Relaxed surfaces of Ag2HgSiS4 (I-42m)

Miller indices refer to the conventional cell with roughly a = 5.6 Å, c = 11.2 Å. A slab's termination, or an adsorbate's site, needn't be the most stable one. Unless it was free, the lattice is the bulk crystal's, which may come from another functional.

A (001) slab (6 Ag, 3 Hg, 12 S and 3 Si atoms), relaxed in r2SCAN+rVV10:
24
Lattice="5.5355 0 0 0 5.5355 0 0 0 31.6724" pbc="T T F"
Ag 0 2.768 8.329
S 3.697 1.379 8.72
S 1.838 4.157 8.72
Hg 0 0 9.989
Si 2.768 2.768 10.08
S 1.513 1.62 11.379
S 4.023 3.915 11.379
Ag 2.768 0 12.852
Ag 0 2.768 13.058
S 4.31 1.166 14.532
S 1.225 4.37 14.532
Si 0 0 15.836
Hg 2.768 2.768 15.836
S 1.225 1.166 17.141
S 4.31 4.37 17.141
Ag 0 2.768 18.615
Ag 2.768 0 18.82
S 4.023 1.62 20.293
S 1.513 3.915 20.293
Si 2.768 2.768 21.593
Hg 0 0 21.683
S 1.838 1.379 22.953
S 3.697 4.157 22.953
Ag 0 2.768 23.343

A (001) slab (6 Ag, 3 Hg, 12 S and 3 Si atoms), relaxed in r2SCAN+rVV10 with the first 8 atoms held:
24
Lattice="5.5355 0 0 0 5.5355 0 0 0 30.0971" pbc="T T F"
Ag 2.768 0 12.957
Ag 0 2.768 12.957
S 3.964 1.572 14.533
S 1.572 3.964 14.533
Hg 0 0 15.836
Si 2.768 2.768 15.836
S 1.572 1.572 17.14
S 3.964 3.964 17.14
Ag 2.768 0 7.249
Ag 0 2.768 7.249
S 4.337 1.198 8.711
S 1.198 4.337 8.711
Si 0 0 10.046
Hg 2.768 2.768 10.127
S 1.188 1.188 11.345
S 4.348 4.348 11.345
Ag 2.768 0 18.808
Ag 0 2.768 18.808
S 4.299 1.236 20.272
S 1.236 4.299 20.272
Si 0 0 21.528
Hg 2.768 2.768 22.038
S 1.141 1.141 22.888
S 4.395 4.395 22.888

A (101) slab (12 Ag, 6 Hg, 24 S and 6 Si atoms), relaxed in r2SCAN+rVV10 with the first 18 atoms held:
48
Lattice="6.962 0 0 -2.5607 10.1585 0 0 0 29.3669" pbc="T T F"
Hg 4.761 0.953 12.189
Hg 0 6.033 12.189
S 3.683 3.134 13.041
S -1.078 8.213 13.041
Ag 1.28 2.462 13.436
Ag 3.481 7.541 13.436
S -0.172 4.394 14.17
S 2.029 9.473 14.17
Si 4.761 3.97 14.683
Si 0 9.049 14.683
S 1.483 0.661 15.197
S 3.683 5.74 15.197
Ag 6.042 0.399 15.931
Ag 1.28 5.478 15.931
S 4.888 2.611 16.326
S 0.127 7.691 16.326
Hg 2.561 1.907 17.178
Hg 4.761 6.986 17.178
S 1.366 7.394 7.823
S 5.759 2.368 7.985
Hg 6.479 0.163 8.295
S 1.832 3.579 8.847
Ag -0.57 6.49 8.869
Ag 3.444 1.788 9.108
S 4.353 8.183 9.164
Si 2.203 7.915 9.617
Si -0.017 3.068 9.681
S 5.721 4.704 10.343
S 1.231 9.767 10.261
Ag 3.191 4.273 10.798
Ag -1.233 9.56 10.867
S 0.154 1.633 11.283
S 2.336 6.643 11.342
S 1.35 4.015 17.977
S 3.771 9.228 18.119
Ag 1.326 8.678 18.306
Ag 5.953 3.195 18.602
S 4.448 5.265 19.038
S 2.452 0.351 19.247
Si 2.419 4.757 19.681
Si 0.397 0.037 19.759
S 1.236 6.605 20.008
S 6.391 1.7 20.535
Ag 3.972 2.017 20.495
Ag -1.202 6.766 20.463
Hg 2.957 7.807 21.042
S 2.513 3.751 21.439
S -1.974 8.884 21.535

A (110) slab (12 Ag, 6 Hg, 24 S and 6 Si atoms), relaxed in r2SCAN+rVV10:
48
Lattice="7.8284 0 0 0 11.515 0 0 0 26.1425" pbc="T T F"
S 7.6 4.586 7.307
S 4.142 10.343 7.307
Ag 1.227 2.888 7.992
Ag 2.687 8.645 7.992
S 5.421 1.531 8.854
S 6.322 7.289 8.854
Si 0.032 5.741 8.986
Si 3.882 11.498 8.986
S 1.984 0.978 9.135
S 1.93 6.736 9.135
Hg 7.177 0.193 9.755
Hg 4.565 5.95 9.755
S 7.708 4.551 10.825
S 4.034 10.309 10.825
Ag 1.71 2.79 10.898
Ag 2.204 8.548 10.898
Ag 5.883 2.78 11.023
Ag 5.859 8.538 11.023
S 3.792 4.363 11.423
S 0.122 10.121 11.423
S 6.175 1.271 13.071
S 1.685 1.377 13.071
Hg 0.079 5.703 13.071
Si 3.854 5.749 13.071
S 5.568 7.029 13.071
S 2.229 7.134 13.071
Si 0.061 11.506 13.071
Hg 3.835 11.461 13.071
S 3.792 4.363 14.72
S 0.122 10.121 14.72
Ag 5.883 2.78 15.119
Ag 5.859 8.538 15.119
Ag 1.71 2.79 15.245
Ag 2.204 8.548 15.245
S 7.708 4.551 15.318
S 4.034 10.309 15.318
Hg 7.177 0.193 16.387
Hg 4.565 5.95 16.387
S 1.984 0.978 17.007
S 1.93 6.736 17.007
Si 0.032 5.741 17.156
Si 3.882 11.498 17.156
S 5.421 1.531 17.289
S 6.322 7.289 17.289
Ag 1.227 2.888 18.151
Ag 2.687 8.645 18.151
S 7.6 4.586 18.836
S 4.142 10.343 18.836

A (112) slab (8 Ag, 4 Hg, 16 S and 4 Si atoms), relaxed in r2SCAN+rVV10 with the first 12 atoms held:
32
Lattice="6.962 0 0 0 7.8284 0 0 0 26.9751" pbc="T T F"
Hg 2.561 0 11.17
Ag 6.042 1.957 11.17
Si 2.561 3.914 11.17
Ag 6.042 5.871 11.17
S 2.688 3.914 13.301
S 2.389 0 13.741
S 6.244 1.691 13.674
S 6.244 6.137 13.674
Si 0.36 0 14.407
Ag 3.841 1.957 14.407
Hg 0.36 3.914 14.407
Ag 3.841 5.871 14.407
S 3.931 1.668 6.989
S 3.931 6.16 6.989
S 6.914 0 7.075
Si 4.986 0 7.911
Hg 4.315 3.914 7.938
Ag 1.676 1.469 8.038
Ag 1.676 6.36 8.038
S 4.909 0 10.053
S 1.473 2.236 10.415
S 1.473 5.592 10.415
S 4.581 3.914 10.511
S 0.47 0 16.54
S 0.067 3.914 16.947
S 4.023 2.261 16.959
S 4.023 5.567 16.959
Hg 4.906 0 17.152
Ag 1.645 2.086 17.203
Ag 1.645 5.743 17.203
Si 5.125 3.914 17.976
S 5.217 3.914 19.934
